Relaxed structures from a DFT study of the gas-phase reaction SiCl(CH3)3 + Si(NH2)(OSiH3)3 → Si(CH3)3(NHSi(OSiH3)3) + HCl; second reactant: a molecular model of an amino group on oxide, surface modeled: silicon oxynitride

They can include metastable forms and fragments. Learned potentials proposed many of the starting structures.

An intermediate (3 C, 1 Cl, 20 H, 1 N, 3 O and 5 Si atoms, singlet), relaxed in ωB97X-D3(BJ):
33
pbc="F F F"
C 1.359 0.871 2.555
H 1.729 0.516 3.531
H 1.031 1.915 2.68
H 2.203 0.857 1.85
Si -0.026 -0.227 1.978
C 0.535 -1.917 1.479
H -0.275 -2.44 0.949
H 1.417 -1.883 0.824
H 0.794 -2.496 2.38
C -1.442 -0.275 3.179
H -1.136 -0.766 4.116
H -2.281 -0.845 2.75
H -1.802 0.736 3.432
Cl -2.581 -1.263 -0.77
N -0.754 0.557 0.494
H -1.146 1.467 0.736
H -1.595 -0.091 0.183
Si 0.103 0.68 -1.078
O 1.382 1.63 -0.788
Si 2.988 1.524 -1.148
H 3.177 1.216 -2.587
H 3.605 2.829 -0.817
H 3.612 0.456 -0.325
O 0.622 -0.773 -1.503
Si 0.138 -2.097 -2.39
H -0.904 -1.73 -3.369
H 1.366 -2.503 -3.128
H -0.256 -3.205 -1.5
O -0.896 1.394 -2.099
Si -2.425 1.416 -2.747
H -2.425 2.599 -3.65
H -3.419 1.644 -1.675
H -2.697 0.203 -3.54
